Relaxed structures: Pnma PdSi(011) on Pnnm NiSb2(010)

4 cells of PdSi(011) on 8 of NiSb2(010), with [100] along [201]; the film is strained by +2.7% and −1.5% in the plane and −0.5% along its normal. The learned potential PET-MAD placed the film on the substrate, for up to three pairs of terminations. DFT then relaxed up to 6 Å on each side of the interface, with the rest of the substrate held and the rest of the film rigid, and the same atoms of each slab alone.

The interface (32 Ni, 64 Pd, 64 Sb and 64 Si atoms), relaxed in r2SCAN+rVV10:
224
Lattice="3.848 10.344 0 -15.3919 0 0 0 0 38.4" pbc="T T F"
Sb -11.546 3.718 7.561
Sb -7.698 3.718 7.561
Sb -3.85 3.718 7.561
Sb -0.002 3.718 7.561
Sb -11.546 8.89 7.561
Sb -7.698 8.89 7.561
Sb -3.85 8.89 7.561
Sb -0.002 8.89 7.561
Ni -13.47 2.536 8.667
Ni -9.622 2.536 8.667
Ni -5.774 2.536 8.667
Ni -1.926 2.536 8.667
Ni -9.622 7.708 8.667
Ni -5.774 7.708 8.667
Ni -1.926 7.708 8.667
Ni 1.922 7.708 8.667
Sb -11.544 0.966 9.193
Sb -7.696 0.966 9.193
Sb -3.848 0.966 9.193
Sb 0 0.966 9.193
Sb -11.544 6.138 9.193
Sb -7.696 6.138 9.193
Sb -3.848 6.138 9.193
Sb 0 6.138 9.193
Sb -13.469 3.743 10.79
Sb -9.621 3.743 10.79
Sb -5.773 3.743 10.79
Sb -1.925 3.743 10.79
Sb -9.621 8.915 10.79
Sb -5.773 8.915 10.79
Sb -1.925 8.915 10.79
Sb 1.923 8.915 10.79
Ni -11.545 0.005 11.635
Ni -7.697 0.005 11.635
Ni -3.849 0.005 11.635
Ni -0.001 0.005 11.635
Ni -11.545 5.177 11.635
Ni -7.697 5.177 11.635
Ni -3.849 5.177 11.635
Ni -0.001 5.177 11.635
Sb -13.468 1.45 12.509
Sb -9.62 1.45 12.509
Sb -5.772 1.45 12.509
Sb -1.924 1.45 12.509
Sb -9.62 6.622 12.509
Sb -5.772 6.622 12.509
Sb -1.924 6.622 12.509
Sb 1.924 6.622 12.509
Sb 0.022 4.015 13.843
Sb -11.493 4.04 13.891
Sb -7.705 4.047 13.925
Sb -3.87 4.02 13.871
Sb -11.495 9.245 13.923
Sb -7.707 9.198 13.9
Sb -3.888 9.224 13.889
Sb 0.006 9.217 13.87
Ni -13.426 2.603 14.745
Ni -1.922 2.592 14.715
Ni -1.966 7.789 14.724
Ni -9.618 2.583 14.829
Ni -5.811 2.573 14.769
Ni -9.597 7.773 14.842
Ni -5.799 7.756 14.792
Ni 1.976 7.807 14.764
Sb 0.001 6.375 15.456
Sb -11.564 1.119 15.643
Sb -3.862 1.169 15.578
Sb -11.491 6.318 15.643
Sb -3.87 6.313 15.574
Sb -7.744 1.097 15.7
Sb 0.015 1.216 15.663
Sb -7.673 6.292 15.749
Sb -1.768 3.642 16.985
Sb -13.327 3.841 16.952
Sb 1.93 9.046 17.039
Sb -5.723 3.548 17.123
Sb -5.96 8.818 17.135
Sb -2.054 8.844 17.074
Sb -9.472 3.717 17.164
Sb -9.82 8.982 17.193
Ni 0.107 5.192 17.598
Ni -3.768 5.069 17.743
Ni -0.133 10.294 17.722
Ni -7.867 10.332 17.94
Ni -11.359 5.147 17.983
Ni -4.053 10.191 17.996
Ni -0.108 0.284 18.051
Ni -7.461 5.061 18.1
Sb -1.803 6.396 18.517
Sb 1.985 6.584 18.453
Sb -13.435 1.647 18.707
Sb -5.9 1.148 18.794
Sb -9.734 1.353 18.802
Sb -9.412 6.546 18.781
Sb -5.511 6.534 18.85
Sb -2.417 1.435 18.943
Si -3.549 3.914 19.578
Si -4.581 9.437 20.212
Si -8.39 9.815 20.227
Si -0.125 1.306 20.322
Si -7.027 4.154 20.261
Si -10.818 4.678 20.294
Si 1.75 6.722 20.905
Si -1.882 7.245 20.862
Pd -1.857 3.188 21.188
Pd -10.877 9.587 21.204
Pd -10.363 0.617 21.299
Pd -6.224 1.971 21.281
Pd -8.715 5.802 21.298
Pd -4.328 7.187 21.276
Pd -8.943 3.022 21.382
Pd -13.148 1.565 21.48
Pd -12.969 4.456 21.477
Pd -6.931 8.211 21.478
Pd 0.086 8.443 21.484
Pd -2.091 0.388 21.564
Pd -4.691 4.292 21.622
Pd -0.199 5.559 21.715
Pd -11.315 6.768 21.716
Pd -2.589 9.437 21.662
Si 0.427 3.202 22.046
Si -4.446 0.413 22.082
Si -6.349 5.954 22.139
Si -9.241 8.03 22.114
Si -8.114 0.801 22.213
Si -11.223 2.809 22.161
Si -2.612 5.341 22.203
Si 2.528 8.597 22.232
Si -13.882 0.014 23.318
Si -1.584 2.05 23.34
Si -8.36 4.58 23.323
Si -5.217 2.583 23.356
Si -3.311 7.806 23.408
Si -6.389 9.8 23.365
Si -11.935 5.178 23.48
Si 0.334 7.199 23.499
Pd -7.585 2.423 24.134
Pd -5.658 7.597 24.117
Pd -11.907 1.171 24.154
Pd -3.241 3.77 24.156
Pd 1.084 4.981 24.235
Pd -9.922 6.342 24.18
Pd -1.297 8.955 24.208
Pd 3.001 10.185 24.183
Pd -3.59 0.971 24.447
Pd 0.699 2.178 24.398
Pd -10.327 3.516 24.448
Pd -6.036 4.786 24.381
Pd -8.398 8.706 24.408
Pd -1.698 6.108 24.465
Pd 2.657 7.375 24.471
Pd -4.085 9.967 24.457
Si -5.935 0.787 25.211
Si -9.591 1.315 25.215
Si -12.688 3.317 25.23
Si -0.94 3.887 25.212
Si -4.048 5.937 25.22
Si -7.644 6.498 25.206
Si -10.734 8.534 25.213
Si 0.999 9.099 25.228
Si -11.767 0.076 26.344
Si -0.034 0.58 26.349
Si -3.109 2.662 26.344
Si -6.768 3.166 26.349
Si -9.843 5.248 26.344
Si 1.89 5.752 26.349
Si -1.185 7.834 26.344
Si -4.844 8.338 26.349
Pd -2.39 0.442 27.098
Pd -13.437 1.762 27.1
Pd -9.124 3.029 27.098
Pd -4.779 4.348 27.1
Pd -0.466 5.615 27.098
Pd -11.513 6.934 27.1
Pd -7.2 8.2 27.098
Pd -2.855 9.52 27.1
Pd -9.465 0.184 27.405
Pd -5.111 1.541 27.406
Pd -0.807 2.77 27.405
Pd -11.845 4.127 27.406
Pd -7.541 5.356 27.405
Pd -3.187 6.713 27.406
Pd 1.117 7.942 27.405
Pd -9.921 9.299 27.406
Si -7.488 1.379 28.148
Si 1.17 3.965 28.148
Si -5.564 6.551 28.148
Si 3.094 9.137 28.148
Si -11.138 1.91 28.153
Si -2.48 4.496 28.153
Si -9.214 7.082 28.153
Si -0.556 9.668 28.153
Si -13.224 0.618 29.356
Si -1.476 1.167 29.357
Si -4.566 3.204 29.356
Si -8.21 3.753 29.357
Si -11.3 5.79 29.356
Si 0.448 6.339 29.357
Si -2.642 8.376 29.356
Si -6.286 8.925 29.357
Pd -3.845 0.958 29.954
Pd 0.532 2.366 29.95
Pd -10.579 3.544 29.954
Pd -6.202 4.952 29.95
Pd -1.921 6.13 29.954
Pd 2.456 7.538 29.95
Pd -8.655 8.716 29.954
Pd -4.278 10.124 29.95
Pd -10.847 0.76 30.222
Pd -6.518 2.044 30.223
Pd -2.189 3.346 30.222
Pd -13.252 4.63 30.223
Pd -8.923 5.932 30.222
Pd -4.594 7.216 30.223
Pd -0.265 8.518 30.222
Pd -11.328 9.802 30.223
Si -8.874 1.958 30.947
Si -12.556 2.41 30.948
Si -0.216 4.544 30.947
Si -3.898 4.996 30.948
Si -6.95 7.13 30.947
Si -10.632 7.582 30.948
Si 1.708 9.716 30.947
Si -1.974 10.168 30.948

The strained slab of Pnma PdSi(011) alone (64 Pd and 64 Si atoms), relaxed in r2SCAN+rVV10:
128
Lattice="3.848 10.344 0 -15.3919 0 0 0 0 24" pbc="T T F"
Si -0.196 1.554 6.74
Si -3.868 2.023 6.736
Si -6.929 4.14 6.74
Si -10.602 4.609 6.736
Si 1.729 6.726 6.741
Si -1.944 7.195 6.736
Si -5.006 9.312 6.741
Si -8.678 9.781 6.736
Pd -10.554 0.619 7.571
Pd -6.217 1.927 7.556
Pd -1.896 3.205 7.571
Pd -12.951 4.513 7.556
Pd -8.63 5.791 7.571
Pd -4.293 7.099 7.556
Pd 0.028 8.377 7.571
Pd -11.027 9.685 7.556
Pd -2.141 0.412 7.794
Pd -13.249 1.603 7.788
Pd -8.875 2.998 7.794
Pd -4.591 4.189 7.787
Pd -0.217 5.584 7.794
Pd -11.325 6.775 7.788
Pd -6.951 8.17 7.795
Pd -2.667 9.361 7.788
Si -4.517 0.232 8.364
Si -8.171 0.749 8.367
Si -11.251 2.818 8.364
Si 0.487 3.335 8.367
Si -2.593 5.404 8.364
Si -6.247 5.921 8.368
Si -9.327 7.99 8.364
Si 2.411 8.507 8.367
Si -13.835 0 9.592
Si -1.541 2.007 9.597
Si -5.177 2.586 9.592
Si -8.275 4.593 9.597
Si -11.911 5.172 9.592
Si 0.383 7.179 9.597
Si -3.253 7.758 9.592
Si -6.351 9.765 9.597
Pd -11.848 1.155 10.363
Pd -7.54 2.392 10.364
Pd -3.19 3.741 10.363
Pd 1.118 4.978 10.364
Pd -9.924 6.327 10.363
Pd -5.616 7.564 10.364
Pd -1.266 8.913 10.363
Pd 3.042 10.15 10.364
Pd -3.573 0.925 10.653
Pd 0.741 2.177 10.655
Pd -10.306 3.511 10.653
Pd -5.993 4.763 10.655
Pd -1.648 6.097 10.653
Pd 2.665 7.349 10.655
Pd -8.382 8.683 10.653
Pd -4.069 9.935 10.655
Si -5.915 0.744 11.423
Si -9.558 1.301 11.424
Si -12.649 3.33 11.423
Si -0.9 3.887 11.424
Si -3.991 5.916 11.423
Si -7.634 6.473 11.424
Si -10.725 8.502 11.423
Si 1.024 9.059 11.424
Si -11.749 0.058 12.553
Si -0.016 0.561 12.558
Si -3.091 2.644 12.553
Si -6.75 3.147 12.558
Si -9.825 5.23 12.553
Si 1.908 5.733 12.558
Si -1.167 7.816 12.553
Si -4.826 8.319 12.558
Pd -2.372 0.424 13.307
Pd -13.419 1.744 13.309
Pd -9.106 3.01 13.307
Pd -4.761 4.33 13.309
Pd -0.448 5.596 13.307
Pd -11.495 6.915 13.309
Pd -7.182 8.182 13.307
Pd -2.837 9.502 13.309
Pd -9.447 0.166 13.614
Pd -5.093 1.523 13.615
Pd -0.789 2.752 13.614
Pd -11.827 4.109 13.615
Pd -7.523 5.338 13.614
Pd -3.169 6.695 13.615
Pd 1.135 7.924 13.614
Pd -9.903 9.281 13.615
Si -7.47 1.36 14.357
Si -11.12 1.891 14.362
Si 1.188 3.946 14.357
Si -2.462 4.477 14.362
Si -5.546 6.532 14.357
Si -9.196 7.063 14.362
Si 3.112 9.118 14.357
Si -0.538 9.649 14.362
Si -13.206 0.599 15.565
Si -1.458 1.149 15.566
Si -4.548 3.185 15.565
Si -8.192 3.735 15.566
Si -11.282 5.771 15.565
Si 0.466 6.321 15.566
Si -2.624 8.357 15.565
Si -6.268 8.907 15.566
Pd -3.827 0.94 16.163
Pd 0.55 2.347 16.159
Pd -10.561 3.526 16.163
Pd -6.184 4.933 16.159
Pd -1.903 6.112 16.163
Pd 2.474 7.519 16.159
Pd -8.637 8.697 16.163
Pd -4.26 10.105 16.159
Pd -10.829 0.742 16.431
Pd -6.5 2.026 16.432
Pd -2.171 3.328 16.431
Pd -13.234 4.612 16.432
Pd -8.905 5.914 16.431
Pd -4.576 7.198 16.432
Pd -0.247 8.5 16.431
Pd -11.31 9.784 16.432
Si -8.856 1.94 17.156
Si -12.538 2.392 17.157
Si -0.198 4.526 17.156
Si -3.88 4.978 17.157
Si -6.932 7.112 17.156
Si -10.614 7.564 17.157
Si 1.726 9.698 17.156
Si -1.956 10.15 17.157
